Relaxed surfaces of Ti4MoC5 (R-3m)

Miller indices refer to the conventional cell with roughly a = 3.1 Å, c = 37.6 Å. A slab's termination, or an adsorbate's site, needn't be the most stable one. Unless it was free, the lattice is the bulk crystal's, which may come from another functional.

A (1 0 -1 10) slab (20 C, 4 Mo and 16 Ti atoms), relaxed in RPBE:
40
Lattice="3.0766 0 0 0 15.4534 0 0 0 21.2629" pbc="T T F"
C 1.538 1.58 7.308
C 1.538 4.676 7.303
C 1.538 7.777 7.326
C 1.538 10.837 7.313
C 1.538 13.942 7.325
Ti 0 0.047 7.428
Ti 0 3.138 7.434
Ti 0 6.212 7.446
Ti 0 12.4 7.445
Mo 0 9.291 7.55
C 0 0.035 9.517
Ti 1.538 1.605 9.538
C 0 3.133 9.53
C 0 6.217 9.541
C 0 9.285 9.512
C 0 12.41 9.505
Ti 1.538 13.959 9.544
Ti 1.538 4.656 9.56
Ti 1.538 7.694 9.6
Mo 1.538 10.905 9.613
Mo 0 12.345 11.65
Ti 0 0.102 11.663
C 1.538 1.58 11.722
Ti 0 3.141 11.703
C 1.538 4.664 11.733
Ti 0 6.192 11.725
C 1.538 7.762 11.745
Ti 0 9.291 11.719
C 1.538 10.84 11.758
C 1.538 13.965 11.751
Mo 1.538 13.959 13.712
Ti 1.538 1.585 13.817
Ti 1.538 4.659 13.829
Ti 1.538 7.75 13.835
Ti 1.538 10.85 13.818
C 0 0.019 13.936
C 0 9.308 13.938
C 0 12.413 13.95
C 0 3.121 13.96
C 0 6.217 13.955

A (1 0 -1 10) slab with O added as an adsorbate (40 C, 8 Mo, 1 O and 32 Ti atoms), relaxed in RPBE with the first 40 atoms held:
81
Lattice="6.1533 0 0 0 15.4534 0 0 0 21.2629" pbc="T T F"
C 1.538 1.58 6.058
C 4.615 1.58 6.058
C 1.538 4.676 6.053
C 4.615 4.676 6.053
C 1.538 7.777 6.076
C 4.615 7.777 6.076
C 1.538 10.837 6.063
C 4.615 10.837 6.063
C 1.538 13.942 6.075
C 4.615 13.942 6.075
Ti 0 0.047 6.178
Ti 3.077 0.047 6.178
Ti 0 3.138 6.184
Ti 3.077 3.138 6.184
Ti 0 6.212 6.196
Ti 3.077 6.212 6.196
Ti 0 12.4 6.195
Ti 3.077 12.4 6.195
Mo 0 9.291 6.3
Mo 3.077 9.291 6.3
C 0 0.035 8.267
C 3.077 0.035 8.267
Ti 1.538 1.605 8.288
Ti 4.615 1.605 8.288
C 0 3.133 8.28
C 3.077 3.133 8.28
Ti 1.538 4.656 8.31
Ti 4.615 4.656 8.31
C 0 6.217 8.291
C 3.077 6.217 8.291
Ti 1.538 7.694 8.35
Ti 4.615 7.694 8.35
C 0 9.285 8.262
C 3.077 9.285 8.262
C 0 12.41 8.255
C 3.077 12.41 8.255
Ti 1.538 13.959 8.294
Ti 4.615 13.959 8.294
Mo 1.538 10.905 8.363
Mo 4.615 10.905 8.363
Ti 0 0.098 10.404
Ti 3.077 0.097 10.409
Ti 3.077 3.129 10.437
Mo 0 12.349 10.395
Mo 3.077 12.35 10.392
C 1.539 1.574 10.466
C 4.615 1.574 10.466
Ti 0 3.135 10.453
C 1.535 4.665 10.491
C 4.618 4.665 10.491
Ti 0 6.221 10.491
Ti 3.077 6.193 10.483
C 1.543 7.76 10.502
C 4.61 7.76 10.502
Ti 0 9.29 10.495
Ti 3.077 9.286 10.467
C 1.54 10.844 10.501
C 4.614 10.844 10.501
C 1.537 13.965 10.495
C 4.616 13.965 10.495
Mo 1.537 13.958 12.457
Mo 4.616 13.958 12.457
Ti 1.535 1.56 12.561
Ti 4.618 1.56 12.561
Ti 1.575 4.592 12.565
Ti 4.578 4.592 12.565
Ti 1.563 7.769 12.631
Ti 4.591 7.769 12.631
C 0 9.399 12.629
Ti 1.533 10.864 12.557
Ti 4.62 10.864 12.557
C 0 0.012 12.691
C 3.077 0.015 12.676
C 0 3.089 12.698
C 3.077 3.096 12.72
C 3.077 6.208 12.707
C 3.077 9.293 12.692
C 0 12.425 12.689
C 3.077 12.423 12.7
C 0 6.138 12.834
O 0 7.019 13.881

A (1 0 -1 10) slab with O added as an adsorbate (40 C, 8 Mo, 1 O and 32 Ti atoms), relaxed in RPBE with the first 40 atoms held:
81
Lattice="6.1533 0 0 0 15.4534 0 0 0 21.2629" pbc="T T F"
C 1.538 1.58 6.058
C 4.615 1.58 6.058
C 1.538 4.676 6.053
C 4.615 4.676 6.053
C 1.538 7.777 6.076
C 4.615 7.777 6.076
C 1.538 10.837 6.063
C 4.615 10.837 6.063
C 1.538 13.942 6.075
C 4.615 13.942 6.075
Ti 0 0.047 6.178
Ti 3.077 0.047 6.178
Ti 0 3.138 6.184
Ti 3.077 3.138 6.184
Ti 0 6.212 6.196
Ti 3.077 6.212 6.196
Ti 0 12.4 6.195
Ti 3.077 12.4 6.195
Mo 0 9.291 6.3
Mo 3.077 9.291 6.3
C 0 0.035 8.267
C 3.077 0.035 8.267
Ti 1.538 1.605 8.288
Ti 4.615 1.605 8.288
C 0 3.133 8.28
C 3.077 3.133 8.28
Ti 1.538 4.656 8.31
Ti 4.615 4.656 8.31
C 0 6.217 8.291
C 3.077 6.217 8.291
Ti 1.538 7.694 8.35
Ti 4.615 7.694 8.35
C 0 9.285 8.262
C 3.077 9.285 8.262
C 0 12.41 8.255
C 3.077 12.41 8.255
Ti 1.538 13.959 8.294
Ti 4.615 13.959 8.294
Mo 1.538 10.905 8.363
Mo 4.615 10.905 8.363
Ti 0.021 0.091 10.434
Ti 3.072 0.096 10.414
Ti 3.068 3.145 10.442
Mo 3.028 12.348 10.386
Mo 0.048 12.362 10.404
C 1.527 1.582 10.477
C 4.614 1.581 10.471
Ti 6.147 3.141 10.456
C 1.534 4.665 10.48
C 4.609 4.667 10.481
Ti 3.074 6.195 10.474
Ti 6.152 6.195 10.471
C 1.536 7.759 10.493
C 4.612 7.762 10.492
Ti 0.002 9.291 10.466
Ti 3.075 9.289 10.468
C 1.54 10.825 10.511
C 4.622 10.85 10.497
C 1.56 13.97 10.484
C 4.626 13.955 10.487
Mo 4.591 13.91 12.439
Ti 4.548 1.627 12.543
Mo 1.633 13.904 12.478
Ti 1.532 1.62 12.604
Ti 1.525 4.673 12.575
Ti 4.609 4.674 12.575
Ti 1.535 7.747 12.582
Ti 4.611 7.752 12.581
Ti 1.527 10.827 12.582
Ti 4.621 10.847 12.551
C 3.095 15.444 12.642
C 3.056 3.116 12.711
C 6.14 3.124 12.703
C 3.069 6.216 12.702
C 6.144 6.216 12.7
C 0.002 9.304 12.681
C 3.074 9.303 12.683
C 3.072 12.401 12.697
C 6.148 12.404 12.737
C 6.106 0.003 12.864
O 0.688 0.056 13.971
